Relaxed structures: R-3m PtCoO2(0001) on Pm-3m LiTl(100)

5 cells of PtCoO2(0001) on 3 of LiTl(100), with [10-10] along [011]; the film is strained by +3.4% and −0.5% in the plane and −0.3% along its normal. The learned potential PET-MAD placed the film on the substrate, for up to three pairs of terminations. DFT then relaxed up to 6 Å on each side of the interface, with the rest of the substrate held and the rest of the film rigid, and the same atoms of each slab alone.

The interface (10 Co, 12 Li, 20 O, 10 Pt and 12 Tl atoms), relaxed in r2SCAN+rVV10:
64
Lattice="3.4298 3.4298 0 -6.8595 3.4298 0 0 0 38.4" pbc="T T F"
Tl -1.715 1.702 7.565
Tl -5.145 5.132 7.565
Tl -1.715 5.132 7.565
Li -3.428 3.425 9.436
Li 0.002 3.425 9.436
Li -3.428 6.855 9.436
Tl -1.719 1.711 11.005
Tl 1.71 1.711 11.005
Tl -1.719 5.141 11.005
Li 0 0 12.715
Li -3.43 3.43 12.715
Li 0 3.43 12.715
Tl -1.715 1.715 14.43
Tl 1.715 1.715 14.43
Tl -1.715 5.145 14.43
Li -3.409 3.412 16.044
Li -0.015 3.451 16.044
Li -3.432 6.849 16.038
Tl -5.154 5.129 17.619
Tl -1.75 1.753 17.902
Tl -1.665 5.098 17.928
Li 0.487 2.863 19.935
Li -3.987 3.906 19.938
Li -3.497 6.783 19.936
O -3.723 2.449 21.049
O -0.969 3.124 21.047
O 1.776 3.785 21.011
O -5.777 4.498 20.976
O -3.061 5.193 21.012
Co -0.522 1.541 22.017
Co -5.305 2.894 22.018
Co -2.555 3.587 22.011
Co 0.17 4.29 22.01
Co -4.631 5.645 22.029
O -2.094 2.009 22.961
O 0.634 2.691 22.962
O -4.155 4.051 22.962
O -1.407 4.753 22.961
O -3.479 6.798 22.963
Pt -2.102 2.003 24.953
Pt 0.632 2.683 24.954
Pt -4.166 4.051 24.954
Pt -1.416 4.747 24.953
Pt -3.484 6.795 24.953
O -2.113 1.993 26.948
O 0.631 2.679 26.948
O -4.171 4.051 26.948
O -1.427 4.737 26.948
O -3.485 6.795 26.948
Co -3.701 2.462 27.894
Co -0.958 3.148 27.894
Co 1.786 3.834 27.894
Co -5.759 4.52 27.894
Co -3.015 5.206 27.894
O -0.489 1.559 28.817
O -5.291 2.931 28.817
O -2.547 3.617 28.817
O 0.197 4.303 28.817
O -4.605 5.674 28.817
Pt -0.498 1.567 30.898
Pt 2.246 2.254 30.898
Pt -5.299 2.939 30.898
Pt -2.556 3.625 30.898
Pt 0.188 4.311 30.898

The strained slab of R-3m PtCoO2(0001) alone (10 Co, 20 O and 10 Pt atoms), relaxed in r2SCAN+rVV10:
40
Lattice="3.4298 3.4298 0 -6.8595 3.4298 0 0 0 23.04" pbc="T T F"
O -3.719 2.438 6.616
O -0.975 3.124 6.616
O 1.769 3.81 6.616
O -5.777 4.496 6.616
O -3.033 5.182 6.616
Co -0.51 1.53 7.486
Co -5.311 2.902 7.486
Co -2.568 3.588 7.486
Co 0.176 4.274 7.486
Co -4.626 5.646 7.486
O -2.097 2.002 8.471
O 0.647 2.688 8.471
O -4.155 4.06 8.471
O -1.411 4.745 8.471
O -3.469 6.803 8.471
Pt -2.103 1.998 10.448
Pt 0.641 2.684 10.448
Pt -4.161 4.056 10.448
Pt -1.417 4.742 10.448
Pt -3.475 6.799 10.448
O -2.106 1.996 12.452
O 0.638 2.682 12.452
O -4.164 4.054 12.452
O -1.42 4.74 12.452
O -3.478 6.798 12.452
Co -3.694 2.465 13.399
Co -0.951 3.151 13.399
Co 1.793 3.837 13.399
Co -5.752 4.523 13.399
Co -3.008 5.209 13.399
O -0.482 1.562 14.322
O -5.284 2.933 14.322
O -2.54 3.619 14.322
O 0.204 4.305 14.322
O -4.598 5.677 14.322
Pt -0.491 1.57 16.403
Pt 2.253 2.256 16.403
Pt -5.292 2.942 16.403
Pt -2.549 3.628 16.403
Pt 0.195 4.314 16.403

The interface (10 Co, 12 Li, 20 O, 10 Pt and 12 Tl atoms), relaxed in r2SCAN+rVV10:
64
Lattice="3.4298 3.4298 0 -6.8595 3.4298 0 0 0 38.4" pbc="T T F"
Tl -1.715 1.702 7.472
Tl -5.145 5.132 7.472
Tl -1.715 5.132 7.472
Li -3.428 3.425 9.343
Li 0.002 3.425 9.343
Li -3.428 6.855 9.343
Tl -1.719 1.711 10.912
Tl 1.71 1.711 10.912
Tl -1.719 5.141 10.912
Li 0 0 12.622
Li -3.43 3.43 12.622
Li 0 3.43 12.622
Tl -1.715 1.715 14.336
Tl 1.715 1.715 14.336
Tl -1.715 5.145 14.336
Li -6.811 3.406 15.978
Li -3.315 3.265 16.272
Li -0.219 3.608 16.293
Tl 1.708 1.791 17.31
Tl -1.387 2.465 18.794
Tl -1.021 5.546 18.808
Li 0.383 0.447 19.279
Li 1.148 3.36 19.33
Li -3.541 4.645 19.32
Pt 1.673 1.721 21.125
Pt -1.1 1.084 21.167
Pt -3.139 3.05 21.172
Pt -0.45 3.789 21.169
Pt -2.415 5.838 21.17
O -1.089 1.019 23.297
O 1.652 1.719 23.305
O -3.151 3.094 23.297
O -0.408 3.777 23.293
O -2.478 5.839 23.301
Co -2.681 1.498 24.232
Co 0.063 2.182 24.233
Co 2.801 2.869 24.241
Co -4.745 3.561 24.236
Co -2.001 4.247 24.235
O 0.529 0.599 25.193
O -1.53 2.655 25.188
O 1.211 3.342 25.191
O -3.586 4.711 25.192
O -0.842 5.398 25.188
Pt 0.528 0.596 27.189
Pt -1.53 2.654 27.189
Pt 1.214 3.34 27.189
Pt -3.588 4.712 27.189
Pt -0.844 5.398 27.189
O 0.53 0.596 29.159
O -1.528 2.654 29.159
O 1.216 3.34 29.159
O -3.586 4.712 29.159
O -0.842 5.398 29.159
Co -1.059 1.064 30.14
Co 1.684 1.75 30.14
Co -3.117 3.122 30.14
Co -0.373 3.808 30.14
Co -2.431 5.866 30.14
O -2.654 1.528 30.997
O 0.09 2.214 30.997
O 2.834 2.9 30.997
O -4.712 3.586 30.997
O -1.968 4.271 30.997

The strained slab of R-3m PtCoO2(0001) alone (10 Co, 20 O and 10 Pt atoms), relaxed in r2SCAN+rVV10:
40
Lattice="3.4298 3.4298 0 -6.8595 3.4298 0 0 0 23.04" pbc="T T F"
Pt -1.067 1.033 6.673
Pt 1.677 1.719 6.672
Pt -3.125 3.091 6.672
Pt -0.381 3.777 6.672
Pt -2.439 5.835 6.673
O -1.09 1.018 8.687
O 1.653 1.704 8.686
O -3.149 3.076 8.686
O -0.405 3.761 8.686
O -2.462 5.819 8.687
Co -2.68 1.487 9.635
Co 0.064 2.173 9.636
Co 2.808 2.859 9.635
Co -4.738 3.545 9.636
Co -1.994 4.231 9.635
O 0.532 0.584 10.591
O -1.525 2.641 10.591
O 1.219 3.328 10.591
O -3.583 4.7 10.591
O -0.84 5.385 10.591
Pt 0.532 0.582 12.595
Pt -1.526 2.64 12.595
Pt 1.218 3.326 12.595
Pt -3.584 4.698 12.595
Pt -0.84 5.384 12.595
O 0.534 0.582 14.565
O -1.524 2.64 14.565
O 1.22 3.326 14.565
O -3.582 4.698 14.565
O -0.838 5.384 14.565
Co -1.056 1.05 15.547
Co 1.688 1.736 15.547
Co -3.113 3.108 15.547
Co -0.37 3.794 15.547
Co -2.427 5.852 15.547
O -2.65 1.513 16.403
O 0.094 2.199 16.403
O 2.838 2.885 16.403
O -4.708 3.571 16.403
O -1.964 4.257 16.403

The interface (10 Co, 12 Li, 20 O, 10 Pt and 12 Tl atoms), relaxed in r2SCAN+rVV10:
64
Lattice="3.4298 3.4298 0 -6.8595 3.4298 0 0 0 38.4" pbc="T T F"
Li -3.439 3.428 7.315
Li -0.009 3.428 7.315
Li 3.42 3.428 7.315
Tl -1.722 1.714 8.783
Tl 1.707 1.714 8.783
Tl -1.722 5.144 8.783
Li -0.002 0.002 10.495
Li -3.431 3.432 10.495
Li -0.001 3.432 10.495
Tl -1.715 1.715 12.155
Tl 1.715 1.715 12.155
Tl -1.715 5.145 12.155
Li 0 0 13.87
Li -3.43 3.43 13.87
Li 0 3.43 13.87
Tl -1.718 1.712 15.597
Tl 1.716 1.725 15.622
Tl -1.724 5.129 15.62
Li -3.477 3.398 17.333
Li -0.008 3.426 17.297
Li -6.821 3.454 17.339
Tl -1.741 1.708 19.013
Tl 1.753 1.824 19.03
Tl -1.766 5.017 19.032
Pt 0.656 1.006 21.287
Pt -4.068 2.38 21.29
Pt -1.365 3.11 21.27
Pt 1.383 3.708 21.266
Pt -3.425 5.127 21.254
O 0.673 0.991 23.408
O -4.106 2.384 23.411
O -1.372 3.071 23.403
O 1.364 3.74 23.401
O -3.43 5.117 23.398
Co -0.908 1.469 24.342
Co 1.836 2.153 24.341
Co -2.96 3.533 24.346
Co -0.217 4.216 24.345
Co -2.277 6.272 24.344
O -2.493 1.943 25.299
O 0.248 2.624 25.298
O 2.99 3.31 25.297
O -4.553 3.998 25.299
O -1.805 4.687 25.3
Pt -2.495 1.94 27.297
Pt 0.248 2.626 27.297
Pt 2.992 3.312 27.297
Pt -4.553 3.998 27.297
Pt -1.809 4.684 27.297
O -2.493 1.94 29.267
O 0.251 2.626 29.267
O 2.995 3.312 29.267
O -4.551 3.998 29.267
O -1.807 4.684 29.267
Co 0.719 1.036 30.249
Co -4.082 2.408 30.249
Co -1.339 3.094 30.249
Co 1.405 3.78 30.249
Co -3.397 5.152 30.249
O -0.875 1.499 31.105
O 1.869 2.185 31.105
O -5.677 2.871 31.105
O -2.933 3.557 31.105
O -0.189 4.243 31.105
